Relaxed structures from a DFT study of cleavage through a sheet of Ga on Al sites in the (10-10) plane of AlN (P63mc); wurtzite structure, 1.62 Ga per nm² or 1 per 4 primitive cells of the plane, neutral cell, cut between atomic planes 1.79 Å apart, with Al and N outermost on both sides

They can include metastable forms, forms that only their symmetry keeps from distorting, and reference structures, such as a clean host or a free molecule. Many lattices were held, and may come from another functional. Learned potentials proposed many of the starting structures, and made any amorphous part.

A slab (31 Al, 1 Ga and 32 N atoms), relaxed in r2SCAN with the first 16 atoms held:
64
Lattice="6.2097 -4.9754 0 6.2097 4.9754 0 0 0 21.5" pbc="T T F"
N 6.209 -4.375 9.835
Al 3.104 -2.476 9.835
Al 6.209 -2.476 9.835
Al 9.314 -2.476 9.835
N 3.104 0.6 9.835
N 6.209 0.6 9.835
N 9.314 0.6 9.835
Al 6.209 2.499 9.835
Al 6.209 -4.964 11.628
N 3.104 -1.887 11.628
N 6.209 -1.887 11.628
N 9.314 -1.887 11.628
Al 3.104 0.011 11.628
Al 6.209 0.011 11.628
Al 9.314 0.011 11.628
N 6.209 3.088 11.628
N 3.104 -2.384 6.317
N 6.209 -2.384 6.317
N 9.314 -2.384 6.317
N 6.209 2.592 6.317
Al 6.209 -4.112 6.571
Al 3.104 0.864 6.571
Al 6.209 0.864 6.571
Al 9.314 0.864 6.571
Al 4.657 -1.792 7.032
Al 7.761 -1.792 7.032
Al 4.657 3.184 7.032
Al 7.762 3.184 7.032
N 1.552 0.1 7.106
N 4.657 0.1 7.106
N 7.761 0.1 7.106
N 10.866 0.1 7.106
N 4.657 -1.897 8.991
N 7.762 -1.897 8.991
Al 1.552 -0.026 9.021
Al 4.657 -0.026 9.02
Al 7.762 -0.026 9.02
Al 10.867 -0.026 9.021
N 4.657 3.078 8.991
N 7.761 3.078 8.991
Al 4.657 -2.514 12.443
Al 7.761 -2.514 12.443
Al 4.656 2.465 12.44
Al 7.762 2.465 12.44
N 1.552 0.589 12.473
N 4.657 0.591 12.478
N 7.761 0.591 12.478
N 10.866 0.589 12.473
N 4.63 -2.395 14.354
N 7.788 -2.395 14.354
Al 1.55 0.697 14.437
Al 4.643 0.715 14.434
Al 7.775 0.715 14.434
Al 10.868 0.697 14.437
N 4.656 2.599 14.351
N 7.762 2.599 14.351
Al 3.096 -1.615 14.901
Ga 6.209 -1.589 14.94
Al 9.322 -1.615 14.901
Al 6.209 3.353 14.893
N 6.209 -4.872 15.149
N 3.104 0.111 15.158
N 9.314 0.111 15.158
N 6.209 0.19 15.187

A slab (31 Al, 1 Ga and 32 N atoms), relaxed in r2SCAN with the first 16 atoms held:
64
Lattice="6.2097 -4.9754 0 6.2097 4.9754 0 0 0 21.5" pbc="T T F"
N 6.209 -4.375 9.835
Al 3.104 -2.476 9.835
Al 6.209 -2.476 9.835
Al 9.314 -2.476 9.835
N 3.104 0.6 9.835
N 6.209 0.6 9.835
N 9.314 0.6 9.835
Al 6.209 2.499 9.835
Al 6.209 -4.964 11.628
N 3.104 -1.887 11.628
N 6.209 -1.887 11.628
N 9.314 -1.887 11.628
Al 3.104 0.011 11.628
Al 6.209 0.011 11.628
Al 9.314 0.011 11.628
N 6.209 3.088 11.628
N 3.104 -2.384 6.317
N 6.209 -2.384 6.317
N 9.314 -2.384 6.317
N 6.209 2.591 6.317
Al 6.209 -4.112 6.57
Al 3.104 0.863 6.571
Al 6.209 0.863 6.571
Al 9.314 0.863 6.57
Al 4.657 -1.792 7.033
Al 7.762 -1.793 7.033
Al 4.657 3.183 7.033
Al 7.761 3.183 7.033
N 1.552 0.099 7.105
N 4.657 0.099 7.106
N 7.762 0.099 7.105
N 10.866 0.099 7.105
N 4.657 -1.898 8.992
N 7.761 -1.898 8.991
Al 1.552 -0.027 9.02
Al 4.657 -0.027 9.022
Al 7.761 -0.027 9.02
Al 10.866 -0.027 9.02
N 4.657 3.078 8.991
N 7.762 3.078 8.991
Al 4.657 -2.508 12.441
Al 7.764 -2.514 12.442
N 4.657 0.594 12.449
Al 4.657 2.459 12.449
Al 7.759 2.462 12.442
N 1.554 0.588 12.481
N 7.759 0.588 12.481
N 10.866 0.595 12.472
N 4.657 -2.376 14.355
N 7.774 -2.385 14.357
Al 1.551 0.703 14.439
Al 7.762 0.703 14.439
Al 10.866 0.706 14.427
N 4.657 2.633 14.359
N 7.749 2.59 14.357
Ga 4.657 0.678 14.501
Al 3.096 -1.644 14.911
Al 6.217 -1.644 14.911
Al 9.311 -1.597 14.898
Al 6.212 3.378 14.898
N 6.206 -4.846 15.157
N 3.055 0.078 15.228
N 6.258 0.078 15.228
N 9.317 0.13 15.157

A slab (31 Al, 1 Ga and 32 N atoms), relaxed in r2SCAN with the first 16 atoms held:
64
Lattice="6.2097 -4.9754 0 6.2097 4.9754 0 0 0 21.5" pbc="T T F"
N 6.209 -4.375 9.835
Al 3.104 -2.476 9.835
Al 6.209 -2.476 9.835
Al 9.314 -2.476 9.835
N 3.104 0.6 9.835
N 6.209 0.6 9.835
N 9.314 0.6 9.835
Al 6.209 2.499 9.835
Al 6.209 -4.964 11.628
N 3.104 -1.887 11.628
N 6.209 -1.887 11.628
N 9.314 -1.887 11.628
Al 3.104 0.011 11.628
Al 6.209 0.011 11.628
Al 9.314 0.011 11.628
N 6.209 3.088 11.628
N 3.104 -2.384 6.314
N 6.209 -2.383 6.314
N 9.314 -2.384 6.314
N 6.209 2.592 6.313
Al 6.209 -4.111 6.57
Al 3.104 0.864 6.57
Al 6.209 0.864 6.57
Al 9.314 0.864 6.57
Al 4.657 -1.792 7.03
Al 7.762 -1.792 7.03
Al 4.657 3.183 7.03
Al 7.761 3.183 7.03
N 1.552 0.1 7.106
N 4.657 0.1 7.105
N 7.762 0.1 7.105
N 10.867 0.1 7.106
N 4.657 -1.899 8.988
N 7.762 -1.899 8.988
Al 1.552 -0.028 9.019
Al 4.657 -0.028 9.019
Al 7.762 -0.028 9.019
Al 10.866 -0.028 9.019
N 4.657 3.077 8.988
N 7.762 3.077 8.988
Al 4.657 -2.49 12.48
Al 7.761 -2.49 12.48
N 1.551 0.596 12.508
N 4.656 0.595 12.502
N 7.762 0.595 12.502
N 10.867 0.596 12.508
Al 4.656 2.48 12.477
Al 7.762 2.48 12.477
N 4.63 -1.85 14.308
N 7.788 -1.85 14.308
N 4.655 3.107 14.31
N 7.764 3.107 14.31
Al 1.568 0.021 14.38
Al 4.66 0.042 14.388
Al 7.759 0.042 14.388
Al 10.851 0.021 14.38
Ga 6.209 -2.641 14.991
Al 3.111 2.367 14.957
Al 6.209 2.38 14.95
Al 9.307 2.367 14.957
N 6.209 0.633 15.144
N 6.209 -4.441 15.175
N 3.104 0.62 15.153
N 9.314 0.62 15.153

A periodic cell of the crystal with a sheet of the guest (31 Al, 1 Ga and 32 N atoms), relaxed in r2SCAN with its height free:
64
Lattice="6.2097 -4.9754 0 6.2097 4.9754 0 0 0 10.7709" pbc="T T T"
N 3.107 -1.887 0.891
N 6.211 -1.869 0.941
N 9.316 -1.887 0.891
Al 0.001 -0.001 0.9
Al 3.106 0.012 0.891
Al 6.211 0.022 0.897
Al 9.317 0.012 0.891
N 6.211 3.079 0.895
Al 4.654 -2.476 1.799
Al 7.769 -2.476 1.799
N 1.553 0.6 1.79
N 4.655 0.604 1.792
N 7.768 0.604 1.792
N 10.869 0.6 1.79
Al 4.657 2.499 1.792
Al 7.765 2.499 1.792
N 4.656 -1.886 3.589
N 7.766 -1.886 3.589
Al 1.554 0.013 3.585
Al 4.658 0.012 3.585
Al 7.764 0.012 3.585
Al 10.868 0.013 3.585
N 4.66 3.09 3.583
N 7.763 3.09 3.583
N 6.211 -4.373 4.482
Al 3.103 -2.475 4.482
Al 6.211 -2.474 4.483
Al 9.319 -2.475 4.482
N 3.106 0.603 4.482
N 6.211 0.601 4.481
N 9.316 0.603 4.482
Al 6.211 2.5 4.481
Al 6.211 -4.962 6.277
N 3.103 -1.885 6.272
N 6.211 -1.887 6.277
N 9.319 -1.885 6.272
Al 3.107 0.013 6.275
Al 6.211 0.013 6.276
Al 9.316 0.013 6.275
N 6.211 3.091 6.274
Al 4.654 -2.476 7.166
Al 7.769 -2.476 7.166
N 1.554 0.6 7.176
N 4.659 0.604 7.17
N 7.764 0.604 7.17
N 10.868 0.6 7.176
Al 4.659 2.5 7.17
Al 7.763 2.5 7.17
N 4.619 -1.868 8.945
N 7.803 -1.868 8.945
Al 1.56 0 8.966
Al 4.656 0.023 8.966
Al 7.767 0.023 8.966
Al 10.862 0 8.966
N 4.66 3.08 8.966
N 7.762 3.08 8.966
N 6.211 -4.436 9.869
Al 3.1 -2.477 9.868
Ga 6.211 -2.484 9.871
Al 9.322 -2.477 9.868
N 3.103 0.603 9.869
N 6.211 0.599 9.869
N 9.32 0.603 9.869
Al 6.211 2.499 9.868
